Relaxed structures from a DFT study of these cases:
- Ti in place of one Ta atom 0.8 Å below the Si-terminated TaSi2(10-12) surface
- Ti in place of one Ta atom 1.2 Å below the Si-terminated TaSi2(10-12) surface
- Ti in place of one Ta atom 3.3 Å below the Si-terminated TaSi2(10-12) surface
- Ti in place of one Ta atom 4.2 Å below the Si-terminated TaSi2(10-12) surface

They can include metastable forms, forms that only their symmetry keeps from distorting, and reference structures, such as a clean host or a free molecule. Many lattices were held, and may come from another functional. Learned potentials proposed many of the starting structures, and made any amorphous part.

A slab (52 Si, 23 Ta and 1 Ti atoms), relaxed in rev-vdW-DF2 with the first 24 atoms held:
76
Lattice="9.6002 0 0 0 10.607 0 0 0 23.9" pbc="T T F"
Si 1.147 6.573 5.538
Si 5.947 6.573 5.538
Si 3.547 10.157 5.5
Si 8.347 10.157 5.5
Si 2.4 2.47 5.988
Si 7.2 2.47 5.988
Si 3.654 5.536 6.361
Si 8.454 5.536 6.361
Ta 1.2 9.047 6.38
Ta 6 9.047 6.38
Ta 0 1.433 6.81
Ta 4.8 1.433 6.81
Ta 1.2 4.425 7.24
Ta 6 4.425 7.24
Si 3.654 7.937 7.259
Si 8.454 7.937 7.259
Si 2.4 0.395 7.632
Si 7.2 0.395 7.632
Si 3.547 3.315 8.12
Si 8.347 3.315 8.12
Si 1.147 6.899 8.082
Si 5.947 6.899 8.082
Si 0 9.819 8.569
Si 4.8 9.819 8.569
Si 1.25 2.264 8.933
Si 6.051 2.263 8.932
Ta 3.587 5.786 8.976
Ta 8.388 5.786 8.979
Ta 2.39 8.768 9.411
Ta 7.19 8.769 9.41
Ta 3.594 1.16 9.826
Ta 8.393 1.16 9.828
Si 1.241 4.669 9.829
Si 6.048 4.668 9.831
Si 4.791 7.746 10.217
Si 9.588 7.746 10.222
Si 1.132 0.053 10.719
Si 5.934 0.052 10.72
Si 3.553 3.651 10.693
Si 8.347 3.651 10.699
Si 2.387 6.572 11.156
Si 7.186 6.568 11.159
Ta 6.006 2.537 11.549
Ta 1.204 2.538 11.551
Si 3.647 9.635 11.551
Si 8.445 9.633 11.554
Ta 0.007 5.558 11.976
Ta 4.81 5.56 11.978
Si 3.66 1.428 12.426
Si 8.466 1.434 12.431
Ta 1.178 8.52 12.404
Ta 5.975 8.511 12.409
Si 2.38 4.514 12.784
Si 7.195 4.5 12.833
Si 3.515 7.404 13.281
Si 8.323 7.4 13.304
Si 1.168 0.357 13.353
Si 5.963 0.352 13.351
Si 4.794 3.278 13.784
Si 9.579 3.323 13.788
Ta 3.561 9.868 14.123
Ta 8.365 9.876 14.122
Si 1.163 6.434 14.314
Si 6.007 6.417 14.305
Ta 2.39 2.32 14.478
Ta 7.186 2.301 14.49
Ta 3.596 5.247 14.914
Ti 8.4 5.259 14.966
Si 1.181 8.911 15.042
Si 5.996 8.895 15.053
Si 0.034 1.305 15.322
Si 4.838 1.275 15.334
Si 1.17 4.346 15.697
Si 5.961 4.333 15.688
Si 3.865 7.68 15.675
Si 8.663 7.675 15.694

A slab (52 Si, 23 Ta and 1 Ti atoms), relaxed in rev-vdW-DF2 with the first 24 atoms held:
76
Lattice="9.6002 0 0 0 10.607 0 0 0 23.9" pbc="T T F"
Si 1.147 6.573 5.538
Si 5.947 6.573 5.538
Si 3.547 10.157 5.5
Si 8.347 10.157 5.5
Si 2.4 2.47 5.988
Si 7.2 2.47 5.988
Si 3.654 5.536 6.361
Si 8.454 5.536 6.361
Ta 1.2 9.047 6.38
Ta 6 9.047 6.38
Ta 0 1.433 6.81
Ta 4.8 1.433 6.81
Ta 1.2 4.425 7.24
Ta 6 4.425 7.24
Si 3.654 7.937 7.259
Si 8.454 7.937 7.259
Si 2.4 0.395 7.632
Si 7.2 0.395 7.632
Si 3.547 3.315 8.12
Si 8.347 3.315 8.12
Si 1.147 6.899 8.082
Si 5.947 6.899 8.082
Si 0 9.819 8.569
Si 4.8 9.819 8.569
Si 1.249 2.265 8.932
Si 6.049 2.262 8.931
Ta 3.589 5.785 8.976
Ta 8.388 5.787 8.976
Ta 2.388 8.77 9.409
Ta 7.189 8.769 9.409
Ta 3.594 1.161 9.827
Ta 8.394 1.162 9.832
Si 1.244 4.67 9.826
Si 6.044 4.669 9.829
Si 4.791 7.747 10.219
Si 9.587 7.747 10.218
Si 1.128 0.053 10.716
Si 5.932 0.05 10.724
Si 3.55 3.648 10.696
Si 8.348 3.649 10.701
Si 2.383 6.569 11.154
Si 7.183 6.565 11.162
Ta 1.196 2.537 11.55
Ta 6.005 2.536 11.542
Si 3.651 9.638 11.55
Si 8.447 9.639 11.551
Ta 0.005 5.56 11.97
Ta 4.801 5.561 11.972
Si 3.665 1.437 12.424
Ta 1.176 8.514 12.407
Ta 5.974 8.521 12.409
Si 8.422 1.445 12.451
Si 2.38 4.503 12.789
Si 7.179 4.506 12.802
Si 1.174 0.355 13.325
Si 3.519 7.407 13.281
Si 8.32 7.4 13.287
Si 5.991 0.373 13.362
Si 4.829 3.263 13.81
Si 9.575 3.256 13.812
Ta 3.561 9.873 14.121
Ta 8.372 9.866 14.12
Si 1.188 6.422 14.299
Si 5.986 6.425 14.298
Ta 2.398 2.308 14.478
Ti 7.198 2.3 14.525
Ta 3.609 5.246 14.912
Ta 8.403 5.254 14.926
Si 1.205 8.915 15.056
Si 6.007 8.911 15.053
Si 0.09 1.221 15.331
Si 4.847 1.272 15.336
Si 1.178 4.349 15.701
Si 5.983 4.359 15.705
Si 3.91 7.679 15.677
Si 8.723 7.677 15.687

A slab (52 Si, 23 Ta and 1 Ti atoms), relaxed in rev-vdW-DF2 with the first 24 atoms held:
76
Lattice="9.6002 0 0 0 10.607 0 0 0 23.9" pbc="T T F"
Si 1.147 6.573 5.538
Si 5.947 6.573 5.538
Si 3.547 10.157 5.5
Si 8.347 10.157 5.5
Si 2.4 2.47 5.988
Si 7.2 2.47 5.988
Si 3.654 5.536 6.361
Si 8.454 5.536 6.361
Ta 1.2 9.047 6.38
Ta 6 9.047 6.38
Ta 0 1.433 6.81
Ta 4.8 1.433 6.81
Ta 1.2 4.425 7.24
Ta 6 4.425 7.24
Si 3.654 7.937 7.259
Si 8.454 7.937 7.259
Si 2.4 0.395 7.632
Si 7.2 0.395 7.632
Si 3.547 3.315 8.12
Si 8.347 3.315 8.12
Si 1.147 6.899 8.082
Si 5.947 6.899 8.082
Si 0 9.819 8.569
Si 4.8 9.819 8.569
Si 1.25 2.264 8.933
Si 6.048 2.259 8.935
Ta 3.588 5.787 8.974
Ta 8.387 5.786 8.978
Ta 2.39 8.77 9.41
Ta 7.19 8.771 9.406
Ta 3.596 1.16 9.831
Ta 8.395 1.163 9.827
Si 1.243 4.671 9.827
Si 6.047 4.667 9.827
Si 4.803 7.739 10.242
Si 9.586 7.751 10.216
Si 1.13 0.049 10.724
Si 5.928 0.034 10.737
Si 3.549 3.65 10.693
Si 8.348 3.651 10.695
Si 7.164 6.601 11.149
Si 2.381 6.571 11.152
Ta 1.203 2.539 11.549
Ta 6.003 2.534 11.55
Si 3.671 9.63 11.555
Si 8.435 9.635 11.552
Ta 4.799 5.563 11.964
Ta 9.597 5.565 11.971
Si 3.655 1.432 12.432
Si 8.457 1.432 12.427
Ta 1.171 8.515 12.407
Ti 5.971 8.513 12.398
Si 2.375 4.519 12.787
Si 7.175 4.511 12.782
Si 1.165 0.353 13.349
Si 3.527 7.415 13.27
Si 8.292 7.416 13.271
Si 5.967 0.32 13.363
Si 4.792 3.283 13.794
Si 9.592 3.28 13.795
Ta 3.555 9.874 14.127
Ta 8.36 9.872 14.123
Si 1.18 6.432 14.295
Si 5.977 6.43 14.279
Ta 2.388 2.31 14.49
Ta 7.185 2.305 14.48
Ta 3.593 5.254 14.921
Ta 8.396 5.256 14.909
Si 5.999 8.87 15
Si 1.199 8.896 15.055
Si 0.044 1.269 15.331
Si 4.84 1.288 15.327
Si 1.168 4.358 15.701
Si 5.973 4.362 15.695
Si 3.861 7.688 15.67
Si 8.695 7.68 15.672

A slab (52 Si, 23 Ta and 1 Ti atoms), relaxed in rev-vdW-DF2 with the first 24 atoms held:
76
Lattice="9.6002 0 0 0 10.607 0 0 0 23.9" pbc="T T F"
Si 1.147 6.573 5.538
Si 5.947 6.573 5.538
Si 3.547 10.157 5.5
Si 8.347 10.157 5.5
Si 2.4 2.47 5.988
Si 7.2 2.47 5.988
Si 3.654 5.536 6.361
Si 8.454 5.536 6.361
Ta 1.2 9.047 6.38
Ta 6 9.047 6.38
Ta 0 1.433 6.81
Ta 4.8 1.433 6.81
Ta 1.2 4.425 7.24
Ta 6 4.425 7.24
Si 3.654 7.937 7.259
Si 8.454 7.937 7.259
Si 2.4 0.395 7.632
Si 7.2 0.395 7.632
Si 3.547 3.315 8.12
Si 8.347 3.315 8.12
Si 1.147 6.899 8.082
Si 5.947 6.899 8.082
Si 0 9.819 8.569
Si 4.8 9.819 8.569
Si 1.248 2.265 8.933
Si 6.034 2.254 8.961
Ta 3.589 5.787 8.973
Ta 8.387 5.783 8.976
Ta 2.388 8.768 9.407
Ta 7.188 8.771 9.41
Ta 3.596 1.162 9.825
Ta 8.395 1.158 9.827
Si 6.049 4.647 9.84
Si 1.246 4.664 9.829
Si 4.792 7.75 10.215
Si 9.587 7.748 10.217
Si 1.135 0.055 10.719
Si 5.945 0.083 10.713
Si 3.56 3.649 10.693
Si 8.325 3.646 10.7
Si 2.38 6.57 11.15
Si 7.18 6.571 11.153
Ti 6.012 2.539 11.546
Si 3.649 9.641 11.544
Si 8.449 9.642 11.549
Ta 1.208 2.539 11.551
Ta 0.001 5.56 11.972
Ta 4.804 5.565 11.972
Si 3.69 1.446 12.42
Si 8.453 1.443 12.425
Ta 1.178 8.517 12.405
Ta 5.978 8.524 12.404
Si 2.383 4.514 12.785
Si 7.164 4.48 12.786
Si 1.171 0.361 13.338
Si 5.975 0.376 13.327
Si 3.523 7.412 13.275
Si 8.32 7.41 13.276
Si 0.001 3.284 13.789
Si 4.817 3.295 13.762
Ta 3.568 9.879 14.114
Ta 8.37 9.872 14.124
Si 1.19 6.429 14.298
Si 5.991 6.433 14.297
Ta 2.403 2.311 14.481
Ta 7.199 2.31 14.495
Ta 3.606 5.255 14.915
Ta 8.404 5.255 14.912
Si 1.208 8.908 15.05
Si 6.001 8.926 15.045
Si 0.057 1.273 15.326
Si 4.856 1.276 15.322
Si 1.178 4.348 15.699
Si 5.973 4.351 15.701
Si 3.904 7.687 15.674
Si 8.704 7.682 15.675
